Relaxed structures from a DFT study of these cases:
- tetrakis(tert-butoxo)hafnium adsorbed on a full inhibitor layer of butanal (bound by butanal → C4H8O*; 0.9 per nm²) on amorphous Si3N4 with 4.3 NH2 and 4.3 NH per nm²
- the reaction N-H* + Hf(OtBu)4 → N-Hf(OtBu)3* + tBuOH (Hf(OtBu)4 = tetrakis(tert-butoxo)hafnium) at a full inhibitor layer of butanal (bound by butanal → C4H8O*; 0.9 per nm²) on amorphous Si3N4 with 4.3 NH2 and 4.3 NH per nm²
- the reaction N-[C4H8O]* + Hf(OtBu)4 → N-Hf(OtBu)3* + [C4H8O]OtBu* (Hf(OtBu)4 = tetrakis(tert-butoxo)hafnium) at a full inhibitor layer of butanal (bound by butanal → C4H8O*; 0.9 per nm²) on amorphous Si3N4 with 4.3 NH2 and 4.3 NH per nm²

They can include metastable forms and reference structures, such as a clean host or a free molecule. Learned potentials proposed many of the starting structures, and made any amorphous part.

A slab (C20H72HfN46O5Si31), relaxed in r2SCAN+rVV10 with the first 39 atoms held:
175
Lattice="10.7284 0 0 0.5929 10.8538 0 0 0 30" pbc="T T F"
H 2.188 4.547 6
H 5.754 2.33 6.18
H 10.494 4.261 6.169
H 3.997 7.335 6.398
H 6.981 8.052 6.417
H 3.483 2.948 6.589
H 6.258 10.457 6.727
H 5.228 4.859 6.786
Si 1.007 4.577 6.898
H 1.956 8.568 7.009
H 10.335 1.802 7.178
N 3.734 6.919 7.282
Si 5.192 1.868 7.478
N 3.711 2.662 7.536
N 8.811 6.255 7.483
H 2.967 10.382 7.474
N 5.474 0.144 7.553
H 8.732 0.884 7.606
H 11.187 8.916 7.608
N 0.959 6.191 7.706
Si 7.428 7.49 7.714
N 8.138 0.096 7.828
Si 4.791 5.75 7.882
Si 2.231 7.385 7.867
N 10.335 8.554 8.019
N 1.193 3.546 8.275
Si 10.277 6.88 8.401
N 3.258 10.443 8.433
Si 10.619 2.415 8.501
N 6.178 6.616 8.522
Si 6.697 0.455 8.707
N 6.376 2.136 8.839
Si 2.889 3.427 8.774
Si 9.291 9.658 8.783
Si 8.696 4.95 8.914
N 7.897 8.588 8.904
N 9.094 3.269 8.985
N 3.942 4.813 9.137
N 2.371 7.853 9.543
Si 2.235 0.797 9.604
N 0.527 1.128 9.591
Si 3.46 9.264 9.633
Si 7.499 3.03 9.841
N 9.812 5.973 9.805
N 7.276 4.748 9.893
N 4.973 8.677 9.944
N 3.075 2.252 9.981
Si 6.619 8.948 9.984
Si 6.381 6.185 10.205
N 7.123 10.545 10.314
N 9.717 10.486 10.323
Si 3.889 5.091 10.817
N 3.332 10.553 10.814
Si 10.558 0.236 10.998
Si 1.989 7.11 11.141
N 6.833 7.651 11.138
N 4.968 6.274 11.193
N 2.289 5.372 11.325
N 7.808 2.458 11.454
Si 10.048 5.791 11.484
Si 8.433 10.325 11.459
Si 3.667 2.452 11.592
N 4.633 3.798 11.573
Si 4.839 7.952 11.578
N 0.41 7.089 11.846
N 10.53 4.172 11.931
N 0.879 9.696 12.028
N 3.126 8.039 12.084
N 8.848 8.799 12.147
N 4.764 1.259 12.158
Si 4.354 10.737 12.231
N 10.515 1.407 12.283
Si 9.445 2.795 12.31
H 5.103 4.015 12.447
Si 1.471 4.269 12.436
Si 6.459 1.773 12.521
N 8.691 6.065 12.49
Si 7.809 7.506 12.542
Si 10.47 8.521 12.549
N 2.245 2.717 12.556
N 5.228 9.315 12.643
N 7.361 0.346 12.861
H 6.182 9.581 12.863
Si 2.302 9.325 12.952
H 8.46 5.312 13.128
Si 1.318 1.425 13.226
N 2.386 0.048 13.305
H 7.984 10.71 13.744
N 6.159 2.89 13.77
N 8.99 3.161 13.923
N 6.906 7.461 13.983
H 6.842 3.551 14.102
N 1.602 4.789 14.124
H 6.122 8.055 14.202
O 10.32 8.443 14.21
H 2.487 5.26 14.301
H 8.448 2.476 14.432
H 5.34 2.799 14.356
H 0.864 5.396 14.472
H 2.015 7.602 14.532
N 1.902 8.606 14.465
H 9.652 3.609 14.567
H 4.803 0.391 14.742
H 7.361 7.108 14.811
N 0.827 1.708 14.907
H 0.572 10.118 14.858
H 10.545 1.758 15.001
C 0.636 9.025 14.991
H 4.66 5.514 15.245
H 8.272 5.353 15.334
H 1.165 0.912 15.447
H 5.994 1.277 15.723
C 5.157 0.579 15.755
H 9.546 6.502 15.773
H 3.366 10.39 15.803
O 3.371 2.236 16.014
O 10.53 4.119 16.188
C 8.817 5.794 16.171
H 3.392 7.477 16.227
H 6.111 10.488 16.172
H 5.054 4.118 16.266
C 4.944 5.203 16.255
H 7.909 3.324 16.402
Hf 1.712 3.357 16.421
H 9.004 8.904 16.39
H 5.909 5.661 16.483
C 11.143 8.73 16.457
C 4.01 1.113 16.617
H 0.449 7.646 16.612
H 8.106 6.34 16.801
H 9.836 10.402 16.762
C 3.599 10.823 16.779
O 2.657 4.984 16.949
C 9.499 4.685 16.974
H 1.261 9.154 17.008
C 9.835 9.322 16.966
C 3.68 7.136 17.222
H 2.095 0.33 17.253
C 8.454 3.612 17.304
C 3.882 5.626 17.267
H 4.004 10.024 17.405
H 4.606 7.65 17.496
H 8.938 2.727 17.712
H 5.405 2.275 17.781
H 2.9 7.435 17.926
C 4.605 1.551 17.955
H 7.719 3.976 18.027
H 10.795 6.083 17.99
O 1.295 2.434 18.094
C 10.098 5.283 18.245
H 5.029 0.702 18.5
C 9.617 9.087 18.454
H 3.844 2.022 18.572
H 4.459 4.147 18.738
C 4.308 5.224 18.677
H 9.559 8.021 18.676
H 10.658 4.524 18.784
H 8.693 9.553 18.802
H 9.323 5.684 18.905
H 5.24 5.722 18.955
H 10.439 9.5 19.044
H 9.831 1.306 19.086
H 1.747 10.765 19.13
H 3.536 5.509 19.394
H 2.73 0.606 19.527
C 1.094 2.059 19.455
C 1.664 0.664 19.732
H 9.846 2.964 19.71
C 10.328 1.992 19.775
H 2.863 3.067 20.199
H 1.424 4.087 20.153
C 1.784 3.078 20.36
H 1.506 0.417 20.784
H 10.187 1.611 20.788
H 1.591 2.849 21.409

A slab (C20H72HfN46O5Si31), relaxed in r2SCAN+rVV10 with the first 39 atoms held:
175
Lattice="10.7284 0 0 0.5929 10.8538 0 0 0 30" pbc="T T F"
H 2.188 4.547 6
H 5.754 2.33 6.18
H 10.494 4.261 6.169
H 3.997 7.335 6.398
H 6.981 8.052 6.418
H 3.483 2.948 6.589
H 6.258 10.457 6.727
H 5.228 4.859 6.786
Si 1.007 4.577 6.898
H 1.956 8.568 7.009
H 10.335 1.802 7.178
N 3.734 6.919 7.282
Si 5.192 1.868 7.478
N 3.711 2.662 7.536
N 8.811 6.255 7.483
H 2.967 10.382 7.474
N 5.474 0.144 7.553
H 8.732 0.884 7.606
H 11.187 8.916 7.608
N 0.959 6.191 7.706
Si 7.428 7.49 7.714
N 8.138 0.096 7.828
Si 4.791 5.75 7.882
Si 2.231 7.385 7.867
N 10.335 8.554 8.019
N 1.193 3.546 8.275
Si 10.277 6.88 8.401
N 3.258 10.443 8.433
Si 10.619 2.415 8.501
N 6.178 6.616 8.522
Si 6.697 0.455 8.707
N 6.376 2.136 8.839
Si 2.889 3.427 8.774
Si 9.291 9.658 8.783
Si 8.696 4.95 8.914
N 7.897 8.588 8.904
N 9.094 3.269 8.985
N 3.942 4.813 9.137
N 2.371 7.853 9.543
Si 2.251 0.798 9.615
N 0.54 1.128 9.595
Si 3.471 9.264 9.631
Si 7.5 3.026 9.838
N 9.793 5.992 9.791
N 7.274 4.74 9.889
N 3.078 2.262 10
N 4.98 8.661 9.96
Si 6.63 8.938 10.011
Si 6.392 6.18 10.205
N 7.127 10.544 10.315
N 9.727 10.502 10.32
Si 3.894 5.087 10.822
N 3.375 10.551 10.816
Si 10.57 0.243 11.007
Si 1.976 7.091 11.126
N 6.889 7.614 11.126
N 4.981 6.269 11.211
N 2.288 5.36 11.317
Si 10.032 5.771 11.445
N 7.813 2.451 11.452
Si 8.443 10.348 11.457
Si 3.662 2.464 11.623
N 4.65 3.797 11.579
Si 4.79 7.944 11.577
N 10.508 4.141 11.787
N 0.398 7.068 11.822
N 0.897 9.696 12.036
N 3.095 8.015 12.082
N 8.886 8.826 12.141
N 4.772 1.28 12.201
Si 4.396 10.732 12.243
N 10.534 1.411 12.29
Si 9.456 2.787 12.267
H 5.118 4.026 12.449
Si 1.417 4.262 12.402
Si 6.479 1.764 12.54
N 8.674 6.034 12.459
Si 7.874 7.526 12.506
Si 10.498 8.513 12.532
N 2.246 2.749 12.6
N 5.25 9.296 12.593
N 7.419 0.371 12.874
Si 2.322 9.333 12.957
H 8.553 5.365 13.21
N 2.416 0.046 13.302
Si 1.325 1.423 13.278
H 5.873 9.201 13.387
H 7.865 10.631 13.68
N 6.239 2.853 13.831
N 9.081 3.226 13.911
N 1.198 4.806 14.039
H 5.174 5.475 14.079
N 7.197 7.787 14.078
H 7.019 3.379 14.2
H 0.766 5.708 14.2
O 10.353 8.348 14.193
H 9.881 3.722 14.301
H 3.47 5.867 14.257
H 5.411 2.846 14.409
H 8.866 2.442 14.517
H 6.651 7.044 14.49
H 2.101 7.599 14.51
N 1.936 8.599 14.482
H 4.666 7.09 14.646
H 1.938 4.626 14.706
C 4.455 6.019 14.698
H 7.974 8 14.701
N 0.918 1.566 14.937
H 4.847 0.272 15.049
C 0.644 8.925 15.019
H 11.264 10.019 14.988
H 0.553 2.414 15.342
H 1.597 1.139 15.556
H 4.343 9.914 15.706
H 6.102 9.664 15.811
C 5.304 10.41 15.864
H 6.554 4.847 15.986
C 4.5 5.523 16.137
O 3.956 4.201 16.178
C 11.169 8.455 16.445
H 6.17 1.77 16.533
H 0.646 7.377 16.491
H 9.639 3.955 16.556
C 5.939 5.466 16.644
H 2.616 6.412 16.708
H 6.378 6.468 16.691
H 10.112 8.583 16.704
H 9.62 2.229 16.976
C 3.658 6.427 17.034
H 4.01 7.46 16.995
H 2.353 9.178 17.061
C 4.735 0.289 17.196
O 3.649 1.214 17.21
H 6.902 0.389 17.36
C 6.043 1.064 17.358
C 9.589 3.243 17.382
C 1.322 9.217 17.423
H 1.04 10.277 17.404
Hf 3.164 3.053 17.55
O 1.238 3.248 17.631
H 5.967 5.037 17.647
H 8.633 3.382 17.893
H 10.808 5.598 18.005
H 3.704 6.084 18.073
H 6.042 1.619 18.301
C 10.755 3.467 18.338
H 4.171 9.665 18.263
H 5.925 9.423 18.375
C 5.131 10.174 18.358
C 10.752 4.905 18.847
C 1.239 8.679 18.844
H 1.574 7.639 18.886
H 10.74 1.455 19.119
O 3.905 3.582 19.229
H 10.941 8.707 19.218
H 5.142 10.714 19.307
H 9.843 5.122 19.413
C 10.688 2.478 19.499
H 0.887 5.079 19.494
H 1.861 9.258 19.53
H 6.447 3.798 19.877
H 5.704 5.405 19.969
H 9.758 2.593 20.06
H 0.798 2.637 20.181
C 4.392 3.783 20.545
C 5.771 4.43 20.456
H 5.195 1.785 20.712
H 3.323 5.65 20.746
H 3.506 1.936 21.227
C 4.482 2.426 21.234
H 2.431 4.236 21.333
C 3.417 4.7 21.277
H 6.196 4.571 21.452
H 4.809 2.535 22.27
H 3.762 4.904 22.292

A slab (C20H72HfN46O5Si31), relaxed in r2SCAN+rVV10 with the first 39 atoms held:
175
Lattice="10.7284 0 0 0.5929 10.8538 0 0 0 30" pbc="T T F"
H 2.188 4.547 6
H 5.754 2.33 6.18
H 10.494 4.261 6.169
H 3.997 7.335 6.398
H 6.981 8.052 6.418
H 3.483 2.948 6.589
H 6.258 10.457 6.727
H 5.228 4.859 6.786
Si 1.007 4.577 6.898
H 1.956 8.568 7.009
H 10.335 1.802 7.178
N 3.734 6.919 7.282
Si 5.192 1.868 7.478
N 3.711 2.662 7.536
N 8.811 6.255 7.483
H 2.967 10.382 7.474
N 5.474 0.144 7.553
H 8.732 0.884 7.606
H 11.187 8.916 7.608
N 0.959 6.191 7.706
Si 7.428 7.49 7.714
N 8.138 0.096 7.828
Si 4.791 5.75 7.882
Si 2.231 7.385 7.867
N 10.335 8.554 8.019
N 1.193 3.546 8.275
Si 10.277 6.88 8.401
N 3.258 10.443 8.433
Si 10.619 2.415 8.501
N 6.178 6.616 8.522
Si 6.697 0.455 8.707
N 6.376 2.136 8.839
Si 2.889 3.427 8.774
Si 9.291 9.658 8.783
Si 8.696 4.95 8.914
N 7.897 8.588 8.904
N 9.094 3.269 8.985
N 3.942 4.813 9.137
N 2.371 7.853 9.543
Si 2.244 0.799 9.614
N 0.535 1.124 9.592
Si 3.467 9.265 9.633
Si 7.499 3.027 9.834
N 9.79 5.993 9.79
N 7.275 4.741 9.892
N 3.07 2.263 10.003
N 4.979 8.667 9.958
Si 6.629 8.94 10.008
Si 6.393 6.182 10.206
N 7.135 10.543 10.317
N 9.735 10.48 10.324
Si 3.897 5.085 10.822
N 3.358 10.552 10.821
Si 10.572 0.235 11.01
Si 1.979 7.09 11.125
N 6.884 7.621 11.131
N 4.983 6.27 11.213
N 2.293 5.359 11.316
N 7.813 2.445 11.443
Si 10.03 5.777 11.446
Si 8.452 10.329 11.46
Si 3.661 2.464 11.624
N 4.656 3.792 11.573
Si 4.793 7.948 11.575
N 10.509 4.145 11.778
N 0.399 7.074 11.81
N 3.098 8.019 12.078
N 0.893 9.7 12.065
N 4.77 1.274 12.195
N 8.89 8.815 12.165
Si 4.387 10.733 12.243
N 10.533 1.415 12.28
Si 9.459 2.794 12.253
H 5.142 4.014 12.435
Si 1.415 4.271 12.41
Si 6.488 1.745 12.519
N 8.682 6.045 12.476
Si 7.863 7.526 12.52
N 2.25 2.754 12.616
Si 10.503 8.503 12.552
N 5.239 9.3 12.596
N 7.424 0.357 12.867
Si 2.321 9.328 12.976
H 8.518 5.34 13.185
N 2.417 0.046 13.322
Si 1.311 1.422 13.279
H 5.909 9.237 13.354
H 7.882 10.627 13.682
N 6.241 2.827 13.813
N 9.069 3.238 13.891
N 1.159 4.861 14.017
H 0.613 5.71 14.112
N 7.122 7.797 14.06
H 7.012 3.344 14.212
H 3.877 6.254 14.188
O 10.358 8.306 14.204
H 9.855 3.736 14.309
H 4.072 4.499 14.268
H 5.488 5.523 14.334
H 5.467 2.667 14.436
H 6.37 7.211 14.394
H 2.152 7.516 14.404
H 8.823 2.459 14.488
N 1.957 8.51 14.465
H 1.907 4.86 14.7
C 4.447 5.447 14.654
H 7.828 7.897 14.782
N 0.852 1.555 14.923
C 0.682 8.724 15.087
H 0.332 2.35 15.264
H 0.564 9.803 15.257
H 4.142 0.402 15.353
H 1.597 1.335 15.574
H 9.053 9.759 16.13
H 5.511 1.155 16.216
C 4.324 5.463 16.173
H 0.912 6.937 16.241
C 4.729 0.395 16.276
H 9.249 7.284 16.334
H 3.684 7.526 16.284
H 5.282 3.532 16.445
C 0.554 7.962 16.397
H 5.807 10.272 16.363
O 3.023 4.968 16.505
H 5.427 7.304 16.499
H 9.21 1.77 16.582
H 8.593 3.44 16.564
H 6.39 4.908 16.564
C 4.444 6.879 16.724
H 2.834 10.257 16.667
C 5.383 4.558 16.804
C 9.868 7.926 16.971
H 1.24 8.427 17.114
C 9.218 9.299 17.107
C 8.858 2.597 17.205
O 3.116 1.867 17.259
C 3.819 0.648 17.474
O 0.348 3.475 17.453
Hf 2.286 3.562 17.64
H 8.251 9.234 17.611
C 3.386 10.381 17.602
H 7.961 2.269 17.736
H 9.849 9.978 17.689
H 4.319 6.868 17.81
H 3.879 9.433 17.825
H 5.278 4.551 17.894
H 9.905 7.438 17.95
C 9.946 3.013 18.189
H 10.75 1.023 18.381
H 9.188 5.013 18.448
H 2.684 10.604 18.408
H 5.331 1.627 18.664
C 4.633 0.791 18.756
C 10.37 1.813 19.034
H 5.799 10.737 18.956
C 9.454 4.157 19.07
O 2.675 4.017 19.454
H 3.973 0.983 19.605
H 9.528 1.412 19.604
H 8.577 3.859 19.649
H 0.428 2.099 19.738
H 10.242 4.463 19.762
H 2.833 6.618 19.845
H 4.937 5.277 20.084
H 1.311 6.017 20.518
C 2.965 4.636 20.693
C 2.392 6.05 20.666
H 4.889 3.661 20.811
C 4.48 4.672 20.869
H 1.236 3.757 21.643
H 2.599 6.575 21.602
H 2.714 2.792 21.788
C 2.315 3.808 21.797
H 4.75 5.103 21.835
H 2.506 4.248 22.777

A slab (C4H36N46OSi31), relaxed in r2SCAN+rVV10 with the first 39 atoms held:
118
Lattice="10.7284 0 0 0.5929 10.8538 0 0 0 27.5" pbc="T T F"
H 2.188 4.547 6
H 5.754 2.33 6.18
H 10.494 4.261 6.169
H 3.997 7.335 6.398
H 6.981 8.052 6.417
H 3.483 2.948 6.589
H 6.258 10.457 6.727
H 5.228 4.859 6.786
Si 1.007 4.577 6.898
H 1.956 8.568 7.009
H 10.335 1.802 7.178
N 3.734 6.919 7.282
Si 5.192 1.868 7.478
N 3.711 2.662 7.536
N 8.811 6.255 7.483
H 2.967 10.382 7.474
N 5.474 0.144 7.553
H 8.732 0.884 7.605
H 11.187 8.916 7.608
N 0.959 6.191 7.706
Si 7.428 7.49 7.714
N 8.138 0.096 7.828
Si 4.791 5.75 7.882
Si 2.231 7.385 7.867
N 10.335 8.554 8.019
N 1.193 3.546 8.275
Si 10.277 6.88 8.401
N 3.258 10.443 8.433
Si 10.619 2.415 8.501
N 6.178 6.616 8.522
Si 6.697 0.455 8.707
N 6.376 2.136 8.839
Si 2.889 3.427 8.774
Si 9.291 9.658 8.783
Si 8.696 4.95 8.914
N 7.897 8.588 8.904
N 9.094 3.269 8.985
N 3.942 4.813 9.137
N 2.371 7.853 9.543
Si 2.24 0.798 9.614
N 0.528 1.118 9.593
Si 3.468 9.265 9.632
Si 7.5 3.029 9.834
N 9.794 5.988 9.79
N 7.273 4.741 9.887
N 3.066 2.263 10.002
N 4.98 8.669 9.96
Si 6.632 8.937 10.012
Si 6.395 6.183 10.203
N 7.132 10.542 10.319
N 9.726 10.46 10.341
Si 3.893 5.096 10.82
N 3.359 10.552 10.819
Si 10.564 0.227 11.015
Si 1.969 7.095 11.123
N 6.908 7.609 11.112
N 4.984 6.276 11.214
N 2.281 5.364 11.298
N 7.812 2.46 11.449
Si 10.028 5.777 11.447
Si 8.436 10.332 11.48
Si 3.655 2.469 11.622
N 4.638 3.806 11.586
Si 4.782 7.951 11.571
N 10.508 4.148 11.799
N 0.387 7.081 11.807
N 3.092 8.019 12.076
N 0.882 9.698 12.083
N 4.768 1.285 12.191
N 8.86 8.829 12.234
Si 4.391 10.738 12.239
N 10.528 1.412 12.281
Si 9.457 2.791 12.266
Si 1.422 4.271 12.396
Si 6.478 1.773 12.525
H 5.107 4.026 12.46
N 8.683 6.039 12.474
Si 7.843 7.509 12.528
N 2.24 2.75 12.607
Si 10.489 8.5 12.573
N 5.263 9.309 12.57
N 7.417 0.388 12.877
Si 2.322 9.329 12.976
H 8.527 5.345 13.195
N 2.421 0.047 13.316
Si 1.312 1.416 13.272
H 5.781 9.168 13.431
H 7.854 10.652 13.684
N 6.223 2.881 13.807
N 9.077 3.216 13.915
N 1.241 4.87 14.017
N 7.013 7.65 14.042
H 0.79 5.77 14.132
H 7.028 3.344 14.209
O 10.39 8.268 14.221
H 9.84 3.759 14.313
H 6.357 6.924 14.3
H 2.22 7.543 14.446
H 8.888 2.423 14.517
H 5.487 2.685 14.467
N 1.985 8.528 14.477
H 2.037 4.793 14.634
H 7.655 7.801 14.811
N 0.85 1.55 14.921
C 0.707 8.74 15.086
H 0.57 9.822 15.213
H 0.411 2.395 15.252
H 1.575 1.259 15.56
H 9.163 9.889 16.115
H 0.92 7 16.302
H 9.26 7.407 16.356
C 0.576 8.035 16.425
C 9.888 8.038 16.991
H 1.269 8.521 17.12
C 9.275 9.43 17.1
H 8.289 9.39 17.566
H 9.903 10.093 17.701
H 9.903 7.565 17.977

A slab (C4H36N46OSi31), relaxed in r2SCAN+rVV10 with the first 39 atoms held:
118
Lattice="10.7284 0 0 0.5929 10.8538 0 0 0 27.5" pbc="T T F"
H 2.188 4.547 6
H 5.754 2.33 6.18
H 10.494 4.261 6.169
H 3.997 7.335 6.398
H 6.981 8.052 6.417
H 3.483 2.948 6.589
H 6.258 10.457 6.727
H 5.228 4.859 6.786
Si 1.007 4.577 6.898
H 1.956 8.568 7.009
H 10.335 1.802 7.178
N 3.734 6.919 7.282
Si 5.192 1.868 7.478
N 3.711 2.662 7.536
N 8.811 6.255 7.483
H 2.967 10.382 7.474
N 5.474 0.144 7.553
H 8.732 0.884 7.605
H 11.187 8.916 7.608
N 0.959 6.191 7.706
Si 7.428 7.49 7.714
N 8.138 0.096 7.828
Si 4.791 5.75 7.882
Si 2.231 7.385 7.867
N 10.335 8.554 8.019
N 1.193 3.546 8.275
Si 10.277 6.88 8.401
N 3.258 10.443 8.433
Si 10.619 2.415 8.501
N 6.178 6.616 8.522
Si 6.697 0.455 8.707
N 6.376 2.136 8.839
Si 2.889 3.427 8.774
Si 9.291 9.658 8.783
Si 8.696 4.95 8.914
N 7.897 8.588 8.904
N 9.094 3.269 8.985
N 3.942 4.813 9.137
N 2.371 7.853 9.543
Si 2.234 0.8 9.609
N 0.523 1.123 9.594
Si 3.459 9.267 9.639
Si 7.497 3.031 9.841
N 9.795 5.991 9.793
N 7.276 4.748 9.896
N 3.067 2.262 9.999
N 4.975 8.679 9.951
Si 6.62 8.945 9.987
Si 6.381 6.187 10.205
N 7.134 10.542 10.318
N 9.734 10.454 10.332
Si 3.893 5.087 10.821
N 3.327 10.556 10.822
Si 10.569 0.22 11.015
Si 1.994 7.104 11.137
N 6.846 7.646 11.14
N 4.969 6.276 11.194
N 2.289 5.366 11.31
N 7.802 2.456 11.455
Si 10.04 5.782 11.452
Si 8.447 10.29 11.462
Si 3.653 2.462 11.619
N 4.642 3.797 11.592
Si 4.833 7.954 11.584
N 10.51 4.144 11.793
N 0.41 7.074 11.823
N 3.124 8.044 12.084
N 0.874 9.69 12.084
N 4.754 1.263 12.183
N 8.862 8.779 12.183
Si 4.35 10.732 12.247
N 10.514 1.404 12.286
Si 9.455 2.791 12.264
Si 1.423 4.269 12.396
Si 6.465 1.744 12.521
H 5.09 4.034 12.472
N 8.707 6.047 12.494
Si 7.819 7.483 12.545
N 2.236 2.743 12.599
Si 10.485 8.487 12.575
N 5.236 9.311 12.651
N 7.34 0.302 12.845
H 6.193 9.588 12.844
Si 2.305 9.318 12.992
H 8.42 5.274 13.082
N 2.393 0.042 13.327
Si 1.302 1.42 13.276
N 6.234 2.808 13.832
H 8.112 10.761 13.756
N 9.069 3.235 13.904
N 1.235 4.858 14.022
N 6.91 7.395 13.986
H 0.768 5.753 14.125
H 7.004 3.347 14.201
H 6.161 8.027 14.223
O 10.362 8.308 14.224
H 9.821 3.796 14.297
H 8.876 2.463 14.532
H 5.474 2.655 14.475
H 2.184 7.538 14.484
N 1.956 8.525 14.484
H 2.053 4.828 14.616
H 7.394 7.06 14.805
N 0.845 1.592 14.924
C 0.681 8.784 15.084
H 0.474 2.479 15.229
H 0.567 9.875 15.175
H 1.572 1.289 15.558
H 0.675 7.063 16.347
H 9.11 8 16.43
C 0.518 8.146 16.446
C 9.887 8.421 17.074
H 1.317 8.531 17.089
H 9.717 9.504 17.088
H 9.921 6.781 18.496
C 9.766 7.863 18.486
H 8.782 8.062 18.913
H 10.513 8.308 19.147

A slab (C4H36N46OSi31), relaxed in r2SCAN+rVV10 with the first 39 atoms held:
118
Lattice="10.7284 0 0 0.5929 10.8538 0 0 0 27.5" pbc="T T F"
H 2.188 4.547 6
H 5.754 2.33 6.18
H 10.494 4.261 6.169
H 3.997 7.335 6.398
H 6.981 8.052 6.417
H 3.483 2.948 6.589
H 6.258 10.457 6.727
H 5.228 4.859 6.786
Si 1.007 4.577 6.898
H 1.956 8.568 7.009
H 10.335 1.802 7.178
N 3.734 6.919 7.282
Si 5.192 1.868 7.478
N 3.711 2.662 7.536
N 8.811 6.255 7.483
H 2.967 10.382 7.474
N 5.474 0.144 7.553
H 8.732 0.884 7.605
H 11.187 8.916 7.608
N 0.959 6.191 7.706
Si 7.428 7.49 7.714
N 8.138 0.096 7.828
Si 4.791 5.75 7.882
Si 2.231 7.385 7.867
N 10.335 8.554 8.019
N 1.193 3.546 8.275
Si 10.277 6.88 8.401
N 3.258 10.443 8.433
Si 10.619 2.415 8.501
N 6.178 6.616 8.522
Si 6.697 0.455 8.707
N 6.376 2.136 8.839
Si 2.889 3.427 8.774
Si 9.291 9.658 8.783
Si 8.696 4.95 8.914
N 7.897 8.588 8.904
N 9.094 3.269 8.985
N 3.942 4.813 9.137
N 2.371 7.853 9.543
Si 2.233 0.8 9.609
N 0.523 1.123 9.594
Si 3.458 9.267 9.638
Si 7.497 3.031 9.839
N 9.795 5.991 9.792
N 7.276 4.748 9.896
N 3.066 2.262 9.999
N 4.974 8.681 9.95
Si 6.62 8.946 9.986
Si 6.381 6.186 10.204
N 7.134 10.542 10.319
N 9.733 10.453 10.332
Si 3.892 5.087 10.82
N 3.327 10.557 10.821
Si 10.567 0.222 11.015
Si 1.994 7.104 11.135
N 6.845 7.647 11.14
N 4.969 6.275 11.193
N 2.288 5.366 11.309
N 7.8 2.456 11.454
Si 10.039 5.783 11.452
Si 8.446 10.291 11.461
Si 3.651 2.461 11.62
N 4.639 3.797 11.593
Si 4.833 7.954 11.582
N 10.507 4.145 11.793
N 0.409 7.075 11.822
N 3.124 8.043 12.082
N 0.875 9.691 12.083
N 4.753 1.263 12.182
N 8.862 8.781 12.186
Si 4.348 10.732 12.246
N 10.511 1.406 12.285
Si 9.451 2.793 12.263
Si 1.421 4.268 12.396
Si 6.464 1.743 12.521
H 5.089 4.036 12.471
N 8.704 6.047 12.491
Si 7.819 7.484 12.544
N 2.232 2.741 12.6
Si 10.486 8.489 12.573
N 5.235 9.311 12.651
N 7.345 0.306 12.845
H 6.193 9.589 12.838
Si 2.306 9.318 12.991
H 8.418 5.273 13.078
N 2.393 0.042 13.326
Si 1.296 1.417 13.275
N 6.232 2.803 13.834
H 8.091 10.748 13.753
N 9.064 3.24 13.902
N 1.235 4.858 14.021
N 6.913 7.398 13.987
H 0.779 5.757 14.128
H 6.992 3.36 14.196
H 6.162 8.028 14.224
O 10.365 8.307 14.222
H 9.819 3.793 14.299
H 8.849 2.474 14.529
H 5.459 2.668 14.465
H 2.199 7.531 14.473
N 1.963 8.517 14.481
H 2.051 4.81 14.618
H 7.398 7.063 14.805
N 0.833 1.57 14.921
C 0.69 8.764 15.085
H 0.411 2.43 15.236
H 0.58 9.851 15.197
H 1.564 1.289 15.561
H 9.316 10.163 16.221
H 0.782 7.023 16.311
H 9.158 7.692 16.383
C 0.534 8.085 16.432
C 9.865 8.222 17.028
H 1.282 8.515 17.106
C 9.412 9.668 17.191
H 8.443 9.724 17.689
H 10.128 10.243 17.784
H 9.845 7.719 17.999
